Relaxed point defects in Ba2TiO4 (Pnma)

Each is one defect in a periodic cell, named by the atoms that it adds and removes. Nearby atoms may have rearranged, and its site needn't be the most stable one. Unless it was free, the lattice is the bulk crystal's, which may come from another functional.

O in place of one Ti atom (Ba16O33Ti7, charge -3, atomic moments summing to 0.9 μB), loosely relaxed in r2SCAN:
56
Lattice="7.6727 -6.0084 0 7.6727 6.0084 0 0 0 10.7181" pbc="T T T"
O 9.156 -1.379 0.831
O 3.78 1.171 0.773
Ti 5.566 1.426 0.809
Ba 8.918 1.472 0.784
Ti 13.377 1.46 0.796
O 9.126 4.496 0.807
O 11.556 1.366 0.901
O 6.339 -3.002 1.494
O 6.178 3.002 1.501
O 6.318 -0.004 1.615
O 14.093 0.001 1.587
Ba 9.19 -4.587 2.066
Ba 3.91 -1.618 2.068
Ba 11.637 -1.322 2.083
Ba 7.67 -1.501 3.266
O 9.912 2.698 3.346
Ba 7.735 4.343 3.26
O 10.591 -3.011 3.521
O 2.446 -0.301 3.664
O 9.871 -0.092 3.843
O 7.176 -4.035 4.514
O 12.964 -1.211 4.484
Ti 9.238 1.482 4.488
O 7.44 1.638 4.509
O 5.213 -1.545 4.57
Ba 4.601 1.397 4.571
O 8.576 -3.843 4.684
Ba 12.435 1.53 4.777
Ba 10.23 -1.945 5.889
Ba 2.595 -1.163 6.053
O 10.04 1.792 6.125
O 7.723 4.65 6.136
Ti 5.983 -1.474 6.242
O 7.761 -1.154 6.181
Ti 5.92 4.574 6.177
O 2.623 1.482 6.388
O 5.311 3.042 6.933
O 12.962 0.034 7.026
O 5.513 -2.998 7.102
O 5.252 -0.073 7.105
Ba 7.765 -4.577 7.341
Ba 7.592 1.471 7.434
Ba 11.467 1.589 8.591
Ba 3.739 1.579 8.674
O 1.622 -0.172 8.814
O 9.047 -2.829 8.916
O 9.299 0.067 9.122
O 9.049 2.971 9.173
O 6.209 -4.629 9.771
Ti 2.17 -1.548 9.843
O 6.247 1.378 9.83
O 3.968 -1.825 9.894
O 11.648 -1.719 9.918
Ba 6.563 -1.61 9.875
Ti 9.842 -1.503 9.851
Ba 6.585 4.536 9.96

Ti in place of one O atom (Ba16O31Ti9, charge +2), loosely relaxed in r2SCAN:
56
Lattice="7.6727 -6.0084 0 7.6727 6.0084 0 0 0 10.7181" pbc="T T T"
Ti 5.597 1.658 0.639
Ba 8.87 1.611 0.703
Ba 8.767 -4.281 0.845
O 9.151 -1.443 0.845
Ti 13.22 1.589 0.803
O 11.424 1.566 0.937
O 3.815 1.872 0.987
O 9.245 4.36 0.971
O 6.406 3.098 1.391
O 6.284 -2.905 1.498
O 6.249 0.193 1.489
O 13.958 0.121 1.57
Ba 11.577 -1.35 1.983
Ba 3.978 -1.534 2.247
Ba 7.757 -1.296 3.162
Ba 7.799 4.611 3.166
Ba 5.308 1.844 3.603
O 9.839 -2.937 3.73
O 10.281 0.113 3.754
O 9.984 3.176 3.938
Ti 9.411 -4.577 4.348
O 7.655 1.293 4.306
O 5.514 -1.916 4.416
O 13.136 -1.599 4.372
Ba 12.8 1.346 4.532
Ti 9.436 1.534 4.483
O 3.198 0.267 4.578
O 7.724 -5.06 4.805
Ba 10.127 -1.452 6.09
Ti 4.02 0.966 6.121
Ti 5.81 -1.675 6.166
Ti 5.733 4.234 6.157
O 9.892 1.429 6.253
O 7.556 -1.456 6.49
Ba 10.002 4.136 6.532
O 4.67 2.689 6.576
O 7.423 3.969 6.668
O 5.251 -3.221 6.89
O 12.766 -0.279 6.882
O 4.783 -0.35 7.141
Ba 7.49 1.313 7.389
Ba 7.573 -4.519 7.506
Ba 11.422 1.302 8.575
Ba 3.549 1.595 8.997
O 9.044 -2.923 9.083
O 9.01 0.061 9.127
O 9.459 3.114 9.055
O 1.327 0.019 9.3
O 6.131 1.691 9.626
O 6.119 -4.455 9.787
Ti 9.742 -1.425 9.841
O 11.555 -1.394 9.768
Ba 6.567 4.634 9.835
Ba 6.449 -1.468 9.87
Ti 2.221 -1.407 10.017
O 3.967 -0.974 10.152

Ti in place of one O atom (Ba16O31Ti9, charge -2, atomic moments summing to 1.6 μB), loosely relaxed in r2SCAN:
56
Lattice="7.6727 -6.0084 0 7.6727 6.0084 0 0 0 10.7181" pbc="T T T"
Ba 8.547 -4.728 0.371
O 3.613 0.882 0.674
Ba 8.741 1.535 0.789
Ti 13.14 1.643 0.816
O 9.14 4.471 0.793
O 9.123 -1.221 0.881
O 11.347 1.552 0.877
Ti 5.471 1.549 1.039
O 13.909 0.096 1.404
O 6.423 3.057 1.536
O 6.37 0.054 1.571
O 6.114 -2.973 1.765
Ba 11.678 -1.213 2.135
Ba 3.871 -1.462 2.191
Ti 3.014 1.779 2.283
Ba 7.796 -1.471 3.224
Ba 7.728 4.622 3.21
O 10.228 -3.006 3.771
O 10.167 0.063 3.841
O 9.965 3.084 3.845
Ti 9.316 -4.614 4.541
O 5.332 -1.396 4.543
O 12.99 -1.384 4.572
O 7.622 1.204 4.581
Ti 9.391 1.512 4.59
Ba 12.703 1.49 4.61
O 7.501 -4.914 4.686
Ba 5.054 1.516 4.747
O 7.826 -1.831 6.143
Ba 10.383 -1.557 6.123
Ti 6.03 -1.56 6.214
O 2.528 1.316 6.198
Ba 2.66 -1.485 6.275
O 10.061 1.457 6.29
O 7.787 4.121 6.252
Ti 6.022 4.507 6.255
O 5.245 -3.055 6.853
O 13.178 0.014 7.102
O 5.162 3.125 7.07
O 5.519 -0.13 7.218
Ba 7.658 -4.413 7.429
Ba 7.606 1.552 7.501
Ba 3.779 1.413 8.649
Ba 11.448 1.469 8.618
O 1.473 -0.188 8.895
O 9.027 -0.062 9.049
O 9.22 -2.978 9.103
O 9.095 2.893 9.154
O 3.944 -1.728 9.716
O 6.156 -4.159 9.84
Ti 2.154 -1.61 9.83
O 11.603 -1.196 9.837
Ti 9.812 -1.449 9.923
O 6.037 1.643 9.914
Ba 6.44 4.338 9.9
Ba 6.459 -1.326 9.952

Ti in place of one O atom (Ba16O31Ti9, charge -4, atomic moments summing to 0.9 μB), loosely relaxed in r2SCAN:
56
Lattice="7.6727 -6.0084 0 7.6727 6.0084 0 0 0 10.7181" pbc="T T T"
Ba 8.507 -4.828 0.362
O 3.539 0.813 0.634
Ba 8.719 1.539 0.755
Ti 13.126 1.651 0.81
O 9.142 4.442 0.75
O 9.176 -1.073 0.942
O 11.336 1.548 0.909
Ti 5.413 1.532 1.007
O 6.405 3.052 1.413
O 6.342 0.033 1.498
O 13.901 0.127 1.462
O 6.106 -2.944 1.72
Ba 11.712 -1.214 2.148
Ba 3.895 -1.423 2.181
Ti 2.997 1.807 2.251
Ba 7.857 -1.43 3.176
Ba 7.764 4.484 3.151
O 10.354 -3.039 3.739
O 10.016 3.111 3.839
O 10.241 0.064 3.888
O 5.455 -1.374 4.462
O 7.672 1.289 4.453
Ba 13.017 1.503 4.537
Ti 9.163 -4.603 4.567
O 13.05 -1.437 4.551
Ti 9.453 1.535 4.588
Ba 5.038 1.573 4.762
O 7.679 -5.605 5.027
Ba 10.318 -1.661 6.066
Ti 5.966 -1.49 6.211
O 2.404 1.599 6.197
Ti 6.077 4.522 6.249
Ba 2.521 -1.426 6.281
O 10.026 1.528 6.313
O 7.752 3.857 6.394
O 7.717 -1.294 6.659
O 5.251 -3.051 6.807
O 5.114 -0.094 7.02
O 5.09 3.217 7.074
O 13.268 0.011 7.165
Ba 7.641 -4.327 7.497
Ba 7.558 1.402 7.469
Ba 11.452 1.447 8.575
Ba 3.717 1.491 8.649
O 1.54 -0.234 8.803
O 9.099 2.876 9.131
O 9.165 -2.933 9.197
O 9.085 -0.015 9.151
O 3.981 -1.824 9.724
O 6.138 -4.158 9.836
Ti 2.194 -1.639 9.799
O 11.642 -1.159 9.842
O 6.018 1.565 9.808
Ba 6.443 4.279 9.764
Ba 6.493 -1.343 9.925
Ti 9.856 -1.432 10.005

Ti in place of one O atom (Ba16O31Ti9, charge +3, atomic moments summing to 0.8 μB), relaxed in r2SCAN:
56
Lattice="7.6727 -6.0084 0 7.6727 6.0084 0 0 0 10.7181" pbc="T T T"
Ti 5.59 1.641 0.628
Ba 8.882 1.614 0.7
Ba 8.764 -4.293 0.807
Ti 13.233 1.581 0.812
O 9.163 -1.46 0.855
O 11.438 1.577 0.962
O 3.808 1.857 0.972
O 9.251 4.41 0.969
O 6.4 3.076 1.408
O 6.306 -2.919 1.506
O 6.249 0.185 1.485
O 13.967 0.112 1.578
Ba 11.578 -1.33 1.982
Ba 3.996 -1.561 2.229
Ba 7.806 4.614 3.147
Ba 7.757 -1.297 3.163
Ba 5.358 1.878 3.578
O 9.831 -2.927 3.828
O 10.258 0.113 3.765
O 9.966 3.174 3.939
Ti 9.4 -4.564 4.383
O 5.508 -1.882 4.438
O 13.159 -1.576 4.36
O 7.631 1.272 4.38
O 3.219 0.296 4.481
Ba 12.774 1.349 4.522
Ti 9.42 1.536 4.496
O 7.725 -5.071 4.779
Ba 10.11 -1.389 6.142
Ti 3.996 0.984 6.05
Ti 5.735 4.247 6.145
Ti 5.801 -1.691 6.188
O 9.9 1.436 6.26
O 7.541 -1.476 6.536
O 4.675 2.661 6.492
Ba 9.986 4.119 6.55
O 7.411 3.983 6.687
O 5.232 -3.229 6.896
O 12.741 -0.283 6.875
O 4.76 -0.314 7.076
Ba 7.503 1.322 7.418
Ba 7.543 -4.518 7.528
Ba 11.426 1.306 8.603
Ba 3.555 1.591 8.973
O 9.047 -2.946 9.105
O 9.023 0.047 9.127
O 9.45 3.104 9.068
O 1.352 0.013 9.245
O 6.12 1.689 9.619
O 6.137 -4.472 9.795
O 11.56 -1.409 9.767
Ba 6.573 4.621 9.837
Ba 6.468 -1.473 9.887
Ti 9.75 -1.438 9.85
Ti 2.228 -1.403 10.005
O 3.977 -0.978 10.114

Ti in place of one O atom (Ba16O31Ti9, charge +1, atomic moments summing to 0.7 μB), loosely relaxed in r2SCAN:
56
Lattice="7.6727 -6.0084 0 7.6727 6.0084 0 0 0 10.7181" pbc="T T T"
Ba 8.857 1.615 0.701
Ti 5.584 1.663 0.65
O 9.137 -1.411 0.842
Ti 13.207 1.596 0.812
Ba 8.78 -4.262 0.932
O 11.411 1.509 0.921
O 3.803 1.886 0.964
O 9.245 4.319 0.972
O 6.379 3.122 1.387
O 6.255 -2.878 1.483
O 6.251 0.206 1.504
O 13.958 0.142 1.597
Ba 11.557 -1.335 1.962
Ba 3.943 -1.458 2.306
Ba 7.749 -1.301 3.174
Ba 7.826 4.617 3.175
O 9.827 -2.977 3.618
Ba 5.251 1.883 3.624
O 10.264 0.08 3.76
O 10 3.148 3.944
O 7.641 1.334 4.278
Ti 9.423 -4.581 4.373
O 5.527 -1.971 4.412
O 13.139 -1.576 4.384
O 3.26 0.194 4.47
Ba 12.821 1.337 4.545
Ti 9.427 1.514 4.483
O 7.726 -5.094 4.826
Ba 10.161 -1.502 6.065
Ti 3.98 0.932 6.084
Ti 5.837 -1.673 6.159
Ti 5.76 4.236 6.178
O 9.875 1.414 6.252
O 7.593 -1.439 6.446
Ba 10.027 4.137 6.521
O 4.758 2.674 6.558
O 7.454 3.992 6.706
O 5.276 -3.223 6.905
O 12.757 -0.293 6.916
O 4.831 -0.364 7.144
Ba 7.455 1.312 7.357
Ba 7.59 -4.538 7.503
Ba 11.414 1.304 8.561
Ba 3.542 1.603 8.956
O 9.025 -2.91 9.093
O 8.992 0.079 9.127
O 9.488 3.127 9.057
O 1.302 0.036 9.364
O 6.127 1.696 9.637
O 6.103 -4.459 9.796
Ti 9.724 -1.41 9.838
O 11.539 -1.389 9.767
Ba 6.562 4.637 9.826
Ba 6.428 -1.457 9.864
Ti 2.226 -1.395 10.029
O 3.966 -0.937 10.179

Ti in place of one O atom (Ba16O31Ti9, charge -1, atomic moments summing to 0.7 μB), loosely relaxed in r2SCAN:
56
Lattice="7.6727 -6.0084 0 7.6727 6.0084 0 0 0 10.7181" pbc="T T T"
Ba 8.515 -4.751 0.423
O 3.59 1.13 0.659
Ba 8.755 1.514 0.781
Ti 13.127 1.649 0.837
O 9.135 4.488 0.809
O 9.126 -1.277 0.866
O 11.339 1.476 0.859
Ti 5.471 1.563 1.008
O 13.892 0.139 1.505
O 6.347 3.105 1.495
O 6.35 0.079 1.55
O 6.064 -2.942 1.783
Ba 11.684 -1.203 2.091
Ba 3.87 -1.405 2.188
Ti 2.967 1.872 2.343
Ba 7.78 -1.428 3.22
Ba 7.721 4.559 3.23
O 10.141 -2.961 3.783
O 10.188 0.09 3.785
O 10.02 3.113 3.855
O 7.639 1.289 4.485
Ti 9.314 -4.623 4.556
O 12.989 -1.39 4.559
O 5.325 -1.33 4.556
Ti 9.416 1.533 4.554
Ba 12.722 1.49 4.569
O 7.522 -4.974 4.674
Ba 5.077 1.494 4.78
O 7.824 -1.834 6.115
Ba 10.381 -1.509 6.109
Ti 6.032 -1.561 6.217
O 2.532 1.239 6.178
Ti 6.016 4.5 6.249
Ba 2.658 -1.536 6.298
O 10.057 1.435 6.264
O 7.784 4.123 6.266
O 5.236 -3.065 6.832
O 5.169 3.101 7.044
O 13.163 -0.017 7.133
O 5.542 -0.153 7.257
Ba 7.646 -4.436 7.433
Ba 7.621 1.54 7.479
Ba 3.781 1.44 8.628
Ba 11.467 1.474 8.607
O 1.468 -0.174 8.934
O 9.141 -0.068 9.006
O 9.159 -3.015 9.14
O 9.119 2.897 9.154
O 3.953 -1.683 9.791
Ti 2.158 -1.601 9.848
Ba 6.466 4.342 9.846
O 6.164 -4.206 9.864
Ti 9.809 -1.493 9.909
Ba 6.472 -1.342 9.921
O 6.083 1.614 9.913
O 11.616 -1.457 9.954

Ti in place of one O atom (Ba16O31Ti9, charge -3, atomic moments summing to 2.1 μB), loosely relaxed in r2SCAN:
56
Lattice="7.6727 -6.0084 0 7.6727 6.0084 0 0 0 10.7181" pbc="T T T"
Ba 8.534 -4.799 0.313
O 3.577 0.867 0.661
Ba 8.719 1.57 0.799
Ti 13.13 1.666 0.814
O 9.123 4.479 0.752
O 9.124 -1.11 0.878
O 11.336 1.572 0.892
Ti 5.445 1.546 1.086
O 13.893 0.108 1.393
O 6.424 3.068 1.523
O 6.367 0.052 1.605
O 6.101 -2.945 1.754
Ba 11.675 -1.199 2.139
Ba 3.843 -1.413 2.204
Ti 3.007 1.793 2.293
Ba 7.817 -1.494 3.209
Ba 7.722 4.653 3.196
O 10.226 -2.989 3.771
O 9.903 3.068 3.783
O 10.224 0.066 3.898
Ti 9.32 -4.621 4.53
O 5.347 -1.483 4.518
O 12.984 -1.418 4.585
O 7.637 1.128 4.6
Ti 9.394 1.512 4.596
Ba 12.717 1.492 4.621
O 7.505 -4.988 4.761
Ba 5.075 1.537 4.762
Ba 10.387 -1.628 6.134
O 7.822 -1.813 6.175
Ti 6.022 -1.566 6.2
O 2.51 1.422 6.208
Ba 2.645 -1.464 6.271
O 10.07 1.561 6.291
O 7.785 4.076 6.252
Ti 6.032 4.508 6.263
O 5.257 -3.056 6.866
O 5.465 -0.108 7.142
O 13.192 0.024 7.097
O 5.168 3.156 7.123
Ba 7.668 -4.394 7.442
Ba 7.601 1.528 7.504
Ba 11.45 1.463 8.613
Ba 3.788 1.399 8.677
O 1.516 -0.249 8.793
O 9.033 -0.103 9.006
O 9.247 -2.982 9.116
O 9.108 2.856 9.16
O 3.964 -1.744 9.706
O 6.136 -4.123 9.837
Ti 2.173 -1.632 9.801
O 11.613 -1.134 9.84
Ti 9.83 -1.447 9.941
O 6.052 1.602 9.905
Ba 6.424 4.294 9.89
Ba 6.475 -1.311 10.003

Ti in place of one Ba atom (Ba15O32Ti9, charge +2), loosely relaxed in r2SCAN:
56
Lattice="7.6727 -6.0084 0 7.6727 6.0084 0 0 0 10.7181" pbc="T T T"
O 3.612 1.448 0.387
Ba 8.758 -4.508 0.674
Ti 5.379 1.488 0.737
O 9.124 -1.392 0.819
O 11.26 1.445 0.809
Ti 13.074 1.493 0.839
O 9.128 4.354 0.828
Ba 8.635 1.498 0.905
O 13.75 -0.002 1.614
O 6.031 -3.031 1.675
O 5.906 0.019 1.658
O 5.86 2.975 1.654
Ba 3.797 -1.622 2.185
Ba 11.467 -1.363 2.172
Ba 7.699 -1.63 3.192
Ba 7.709 4.629 3.193
O 7.944 1.571 3.602
O 10.168 -3 3.687
O 2.498 0.013 3.691
O 7.698 -4.505 4.103
Ba 5.313 1.523 4.102
Ti 9.478 -4.498 4.427
O 10.393 0.118 4.365
O 10.434 2.917 4.407
Ba 12.835 1.511 4.616
Ti 9.318 1.53 4.747
O 5.439 4.124 4.749
O 5.448 -1.066 4.758
O 7.918 -2 5.911
O 7.923 5.004 5.925
Ba 10.456 -1.68 6.186
Ba 2.803 -1.286 6.216
O 2.482 1.514 6.181
Ti 6.293 -1.402 6.326
Ti 6.292 4.415 6.326
O 8.78 1.498 6.583
O 5.384 -2.826 7.024
O 13.06 -0.174 7.039
Ba 7.642 -4.507 7.412
O 6.33 0.105 7.487
O 6.315 2.885 7.458
Ti 7.594 1.502 8.04
Ba 3.825 1.585 8.516
Ba 11.372 1.504 8.574
O 8.955 -2.926 9.106
O 1.289 -0.087 9.118
O 8.728 0.126 9.055
O 8.705 2.877 9.055
O 11.369 -1.362 9.44
O 3.691 -1.748 9.461
Ba 6.28 -1.55 9.85
Ti 9.594 -1.378 9.767
Ti 9.594 4.365 9.774
O 6.077 -4.482 9.857
O 6.302 1.508 9.855
Ba 6.297 4.541 9.86

Ti in place of one Ba atom (Ba15O32Ti9, charge +1, atomic moments summing to 0.9 μB), loosely relaxed in r2SCAN:
56
Lattice="7.6727 -6.0084 0 7.6727 6.0084 0 0 0 10.7181" pbc="T T T"
O 3.623 1.385 0.382
Ba 8.774 -4.539 0.689
Ti 5.386 1.476 0.74
O 11.288 1.408 0.842
Ti 13.102 1.481 0.811
O 9.17 -1.389 0.873
Ba 8.654 1.477 0.888
O 9.171 4.366 0.875
O 6.068 -3.037 1.636
O 13.811 -0.011 1.563
O 5.943 0.017 1.66
O 5.841 2.963 1.666
Ba 3.836 -1.616 2.214
Ba 11.505 -1.335 2.217
Ba 7.71 -1.634 3.2
Ba 7.724 4.621 3.191
O 7.932 1.606 3.621
O 10.17 -2.993 3.703
O 2.488 0.024 3.691
O 7.698 -4.476 4.106
Ba 5.328 1.547 4.159
Ti 9.476 -4.49 4.44
O 10.39 0.12 4.352
O 10.446 2.945 4.373
Ba 12.819 1.516 4.632
O 5.437 -1.074 4.713
O 5.414 4.195 4.664
Ti 9.333 1.553 4.752
O 7.891 -1.984 5.938
O 7.883 5.021 5.932
Ba 10.41 -1.627 6.222
O 2.458 1.515 6.199
Ti 6.239 -1.407 6.313
Ba 2.742 -1.322 6.25
Ti 6.218 4.455 6.281
O 8.917 1.555 6.568
O 5.333 -2.855 6.974
O 12.99 -0.112 6.978
Ba 7.627 -4.504 7.421
O 6.15 2.953 7.376
O 6.195 0.058 7.481
Ti 7.582 1.495 8.065
Ba 3.869 1.59 8.486
Ba 11.323 1.503 8.562
O 1.289 -0.091 9.132
O 8.793 0.039 9.066
O 8.758 2.914 9.099
O 8.917 -2.964 9.171
O 11.396 -1.442 9.425
O 3.725 -1.765 9.479
O 6.065 -4.489 9.817
Ba 6.304 -1.558 9.831
Ti 9.627 -1.428 9.807
Ti 9.631 4.378 9.814
Ba 6.321 4.506 9.805
O 6.31 1.527 9.857
